Relaxed structures from a DFT study of HCHO adsorbed on Ru(0001), with a quarter layer of O in hcp hollows (2×2)

They can include metastable forms and reference structures, such as a clean host or a free molecule. Learned potentials proposed many of the starting structures, and made any amorphous part.

A slab (CH2O5Ru64), relaxed in r2SCAN+rVV10 with the first 32 atoms held:
72
Lattice="10.788 0 0 -5.394 9.3427 0 0 0 24" pbc="T T F"
Ru 0 1.557 5
Ru 2.697 1.557 5
Ru 5.394 1.557 5
Ru 8.091 1.557 5
Ru -1.349 3.893 5
Ru 1.349 3.893 5
Ru 4.045 3.893 5
Ru 6.743 3.893 5
Ru -2.697 6.229 5
Ru 0 6.229 5
Ru 2.697 6.229 5
Ru 5.394 6.229 5
Ru -4.045 8.564 5
Ru -1.349 8.564 5
Ru 1.349 8.564 5
Ru 4.045 8.564 5
Ru 1.349 0.779 7.126
Ru 4.045 0.779 7.126
Ru 6.743 0.779 7.126
Ru 9.44 0.779 7.126
Ru 0 3.114 7.126
Ru 2.697 3.114 7.126
Ru 5.394 3.114 7.126
Ru 8.091 3.114 7.126
Ru -1.349 5.45 7.126
Ru 1.349 5.45 7.126
Ru 4.045 5.45 7.126
Ru 6.743 5.45 7.126
Ru -2.697 7.786 7.126
Ru 0 7.786 7.126
Ru 2.697 7.786 7.126
Ru 5.394 7.786 7.126
Ru 0.008 1.554 9.212
Ru 5.408 1.553 9.223
Ru -2.698 6.221 9.222
Ru 2.708 6.233 9.223
Ru 2.7 1.535 9.255
Ru 8.099 1.53 9.269
Ru -1.317 3.904 9.269
Ru 1.331 3.901 9.254
Ru 4.075 3.905 9.261
Ru 6.721 3.893 9.266
Ru -0.008 6.21 9.268
Ru 5.388 6.211 9.267
Ru -4.016 8.577 9.272
Ru -1.37 8.563 9.265
Ru 1.379 8.576 9.27
Ru 4.024 8.581 9.266
Ru 3.972 0.725 11.342
Ru 2.704 3.118 11.299
Ru 8.098 3.114 11.268
Ru 1.266 5.413 11.342
Ru 6.718 5.437 11.322
Ru 0.001 7.788 11.27
Ru 5.394 7.793 11.269
Ru 1.432 0.735 11.36
Ru 6.832 0.729 11.358
Ru 9.366 0.737 11.358
Ru 0.004 3.2 11.357
Ru 5.399 3.203 11.415
Ru -1.255 5.398 11.362
Ru 4.132 5.412 11.413
Ru -2.697 7.884 11.362
Ru 2.698 7.881 11.358
O 5.41 1.483 12.493
O 0.005 1.553 12.495
O -2.673 6.235 12.495
O 2.644 6.272 12.495
O 4.554 4.18 13.071
C 3.344 3.491 13.298
H 3.538 2.558 13.833
H 2.639 4.136 13.829

A slab (CH2O5Ru64), relaxed in r2SCAN+rVV10 with the first 32 atoms held:
72
Lattice="10.788 0 0 -5.394 9.3427 0 0 0 24" pbc="T T F"
Ru 0 1.557 5
Ru 2.697 1.557 5
Ru 5.394 1.557 5
Ru 8.091 1.557 5
Ru -1.349 3.893 5
Ru 1.349 3.893 5
Ru 4.045 3.893 5
Ru 6.743 3.893 5
Ru -2.697 6.229 5
Ru 0 6.229 5
Ru 2.697 6.229 5
Ru 5.394 6.229 5
Ru -4.045 8.564 5
Ru -1.349 8.564 5
Ru 1.349 8.564 5
Ru 4.045 8.564 5
Ru 1.349 0.779 7.126
Ru 4.045 0.779 7.126
Ru 6.743 0.779 7.126
Ru 9.44 0.779 7.126
Ru 0 3.114 7.126
Ru 2.697 3.114 7.126
Ru 5.394 3.114 7.126
Ru 8.091 3.114 7.126
Ru -1.349 5.45 7.126
Ru 1.349 5.45 7.126
Ru 4.045 5.45 7.126
Ru 6.743 5.45 7.126
Ru -2.697 7.786 7.126
Ru 0 7.786 7.126
Ru 2.697 7.786 7.126
Ru 5.394 7.786 7.126
Ru 0.005 1.549 9.225
Ru 5.403 1.553 9.207
Ru -2.694 6.232 9.216
Ru 2.702 6.228 9.215
Ru 2.71 1.521 9.274
Ru 8.098 1.528 9.266
Ru -1.327 3.908 9.269
Ru 1.337 3.908 9.265
Ru 4.061 3.897 9.268
Ru 6.727 3.915 9.27
Ru 0.005 6.197 9.266
Ru 5.397 6.197 9.272
Ru -4.026 8.575 9.271
Ru -1.366 8.587 9.256
Ru 1.374 8.572 9.264
Ru 4.02 8.576 9.264
Ru 2.7 3.099 11.306
Ru 8.092 3.113 11.267
Ru -0.015 3.216 11.343
Ru 5.412 3.209 11.349
Ru -2.698 7.836 11.336
Ru -0.005 7.794 11.261
Ru 5.387 7.784 11.268
Ru 1.41 0.711 11.406
Ru 3.973 0.73 11.437
Ru 6.826 0.728 11.351
Ru 9.344 0.729 11.353
Ru -1.263 5.406 11.357
Ru 1.268 5.417 11.355
Ru 4.131 5.408 11.355
Ru 6.663 5.41 11.36
Ru 2.693 7.871 11.355
O -0.077 1.595 12.477
O 5.481 1.589 12.498
O -2.689 6.215 12.499
O 2.703 6.221 12.486
C 2.835 1.357 13.244
O 2.788 2.699 13.269
H 1.851 0.858 13.47
H 3.569 0.896 13.919

A slab (CH2O5Ru64), relaxed in rev-vdW-DF2 with the first 32 atoms held:
72
Lattice="10.8452 0 0 -5.4226 9.3922 0 0 0 24.1272" pbc="T T F"
Ru 0 1.565 5.027
Ru 2.711 1.565 5.027
Ru 5.423 1.565 5.027
Ru 8.134 1.565 5.027
Ru -1.356 3.914 5.027
Ru 1.356 3.914 5.027
Ru 4.066 3.914 5.027
Ru 6.779 3.914 5.027
Ru -2.711 6.262 5.027
Ru 0 6.262 5.027
Ru 2.711 6.262 5.027
Ru 5.423 6.262 5.027
Ru -4.066 8.609 5.027
Ru -1.356 8.609 5.027
Ru 1.356 8.609 5.027
Ru 4.066 8.609 5.027
Ru 1.356 0.783 7.164
Ru 4.066 0.783 7.164
Ru 6.779 0.783 7.164
Ru 9.49 0.783 7.164
Ru 0 3.131 7.164
Ru 2.711 3.131 7.164
Ru 5.423 3.131 7.164
Ru 8.134 3.131 7.164
Ru -1.356 5.479 7.164
Ru 1.356 5.479 7.164
Ru 4.066 5.479 7.164
Ru 6.779 5.479 7.164
Ru -2.711 7.827 7.164
Ru 0 7.827 7.164
Ru 2.711 7.827 7.164
Ru 5.423 7.827 7.164
Ru 2.713 1.545 9.303
Ru 8.141 1.541 9.315
Ru 0.008 1.562 9.262
Ru 5.435 1.562 9.275
Ru -1.328 3.924 9.317
Ru 1.338 3.921 9.301
Ru 4.094 3.925 9.309
Ru 6.758 3.913 9.314
Ru -0.008 6.245 9.315
Ru 5.416 6.246 9.315
Ru -2.713 6.254 9.271
Ru 2.721 6.265 9.274
Ru -4.041 8.622 9.319
Ru -1.376 8.609 9.313
Ru 1.383 8.62 9.317
Ru 4.048 8.624 9.313
Ru 8.14 3.13 11.33
Ru 0.001 7.829 11.331
Ru 5.423 7.834 11.331
Ru 1.436 0.739 11.419
Ru 3.994 0.728 11.401
Ru 6.867 0.733 11.417
Ru 9.417 0.742 11.417
Ru 2.716 3.134 11.361
Ru 0.002 3.214 11.417
Ru -1.267 5.428 11.421
Ru 1.272 5.444 11.401
Ru 6.753 5.467 11.383
Ru -2.713 7.92 11.421
Ru 2.712 7.921 11.417
Ru 5.427 3.217 11.474
Ru 4.152 5.44 11.471
O 5.439 1.489 12.558
O 0.005 1.561 12.562
O -2.688 6.268 12.564
O 2.657 6.305 12.56
O 4.573 4.199 13.14
C 3.36 3.506 13.369
H 3.556 2.565 13.907
H 2.647 4.153 13.904

A slab (CH2O5Ru64), relaxed in vdW-DF2 with the first 32 atoms held:
72
Lattice="11.1785 0 0 -5.5893 9.6809 0 0 0 24.8688" pbc="T T F"
Ru 0 1.613 5.181
Ru 2.795 1.613 5.181
Ru 5.589 1.613 5.181
Ru 8.384 1.613 5.181
Ru -1.398 4.034 5.181
Ru 1.398 4.034 5.181
Ru 4.191 4.034 5.181
Ru 6.987 4.034 5.181
Ru -2.795 6.455 5.181
Ru 0 6.455 5.181
Ru 2.795 6.455 5.181
Ru 5.589 6.455 5.181
Ru -4.191 8.874 5.181
Ru -1.398 8.874 5.181
Ru 1.398 8.874 5.181
Ru 4.191 8.874 5.181
Ru 1.398 0.807 7.384
Ru 4.191 0.807 7.384
Ru 6.987 0.807 7.384
Ru 9.782 0.807 7.384
Ru 0 3.227 7.384
Ru 2.795 3.227 7.384
Ru 5.589 3.227 7.384
Ru 8.384 3.227 7.384
Ru -1.398 5.647 7.384
Ru 1.398 5.647 7.384
Ru 4.191 5.647 7.384
Ru 6.987 5.647 7.384
Ru -2.795 8.068 7.384
Ru 0 8.068 7.384
Ru 2.795 8.068 7.384
Ru 5.589 8.068 7.384
Ru 0.008 1.611 9.538
Ru -2.799 6.446 9.546
Ru 2.795 1.59 9.594
Ru 5.604 1.613 9.554
Ru 8.391 1.583 9.605
Ru -1.365 4.046 9.606
Ru 1.377 4.042 9.589
Ru 4.222 4.047 9.599
Ru 6.962 4.034 9.601
Ru -0.011 6.433 9.601
Ru 5.58 6.434 9.603
Ru 2.806 6.458 9.554
Ru -4.162 8.889 9.608
Ru -1.422 8.874 9.598
Ru 1.43 8.888 9.606
Ru 4.168 8.892 9.601
Ru 2.798 3.229 11.714
Ru 8.388 3.226 11.67
Ru 6.949 5.627 11.732
Ru 0 8.069 11.668
Ru 5.587 8.074 11.671
Ru 4.106 0.74 11.752
Ru 7.089 0.747 11.773
Ru 1.492 0.754 11.775
Ru 9.694 0.757 11.773
Ru 0.001 3.326 11.771
Ru 5.602 3.326 11.833
Ru -1.295 5.587 11.774
Ru 1.297 5.606 11.752
Ru 4.292 5.608 11.831
Ru -2.797 8.177 11.773
Ru 2.794 8.177 11.772
O 5.605 1.526 12.901
O 0.006 1.61 12.904
O -2.772 6.459 12.902
O 2.732 6.5 12.902
O 4.672 4.303 13.547
C 3.456 3.607 13.786
H 3.647 2.667 14.307
H 2.742 4.247 14.305

A slab (CH2O5Ru64), relaxed in RPBE with the first 32 atoms held:
72
Lattice="10.939 0 0 -5.4695 9.4735 0 0 0 24.336" pbc="T T F"
Ru 0 1.579 5.07
Ru 2.735 1.579 5.07
Ru 5.47 1.579 5.07
Ru 8.204 1.579 5.07
Ru -1.368 3.947 5.07
Ru 1.368 3.947 5.07
Ru 4.102 3.947 5.07
Ru 6.837 3.947 5.07
Ru -2.735 6.316 5.07
Ru 0 6.316 5.07
Ru 2.735 6.316 5.07
Ru 5.469 6.316 5.07
Ru -4.102 8.684 5.07
Ru -1.368 8.684 5.07
Ru 1.368 8.684 5.07
Ru 4.102 8.684 5.07
Ru 1.368 0.79 7.226
Ru 4.102 0.79 7.226
Ru 6.837 0.79 7.226
Ru 9.572 0.79 7.226
Ru 0 3.158 7.226
Ru 2.735 3.158 7.226
Ru 5.469 3.158 7.226
Ru 8.204 3.158 7.226
Ru -1.368 5.526 7.226
Ru 1.368 5.526 7.226
Ru 4.102 5.526 7.226
Ru 6.837 5.526 7.226
Ru -2.735 7.895 7.226
Ru 0 7.895 7.226
Ru 2.735 7.895 7.226
Ru 5.47 7.895 7.226
Ru 0.008 1.576 9.338
Ru -2.737 6.308 9.347
Ru 2.737 1.558 9.388
Ru 5.482 1.577 9.35
Ru 8.212 1.552 9.397
Ru 6.813 3.948 9.397
Ru -1.337 3.959 9.399
Ru 1.35 3.955 9.385
Ru 4.13 3.959 9.395
Ru -0.008 6.296 9.396
Ru 2.746 6.319 9.351
Ru 5.462 6.296 9.398
Ru -4.074 8.698 9.401
Ru -1.39 8.684 9.394
Ru 1.398 8.696 9.398
Ru 4.081 8.701 9.394
Ru 8.211 3.157 11.421
Ru 0.001 7.897 11.421
Ru 5.47 7.903 11.422
Ru 1.449 0.745 11.517
Ru 4.029 0.733 11.498
Ru 6.928 0.738 11.512
Ru 9.498 0.748 11.513
Ru 0.002 3.243 11.514
Ru 2.743 3.162 11.464
Ru -1.277 5.475 11.517
Ru 1.281 5.492 11.498
Ru 6.813 5.515 11.478
Ru -2.736 7.99 11.517
Ru 2.735 7.992 11.511
Ru 5.471 3.247 11.577
Ru 4.187 5.484 11.575
O 5.493 1.493 12.663
O 0.002 1.574 12.669
O -2.711 6.323 12.672
O 2.676 6.371 12.665
O 4.607 4.232 13.274
C 3.388 3.535 13.493
H 3.578 2.595 14.03
H 2.673 4.177 14.028
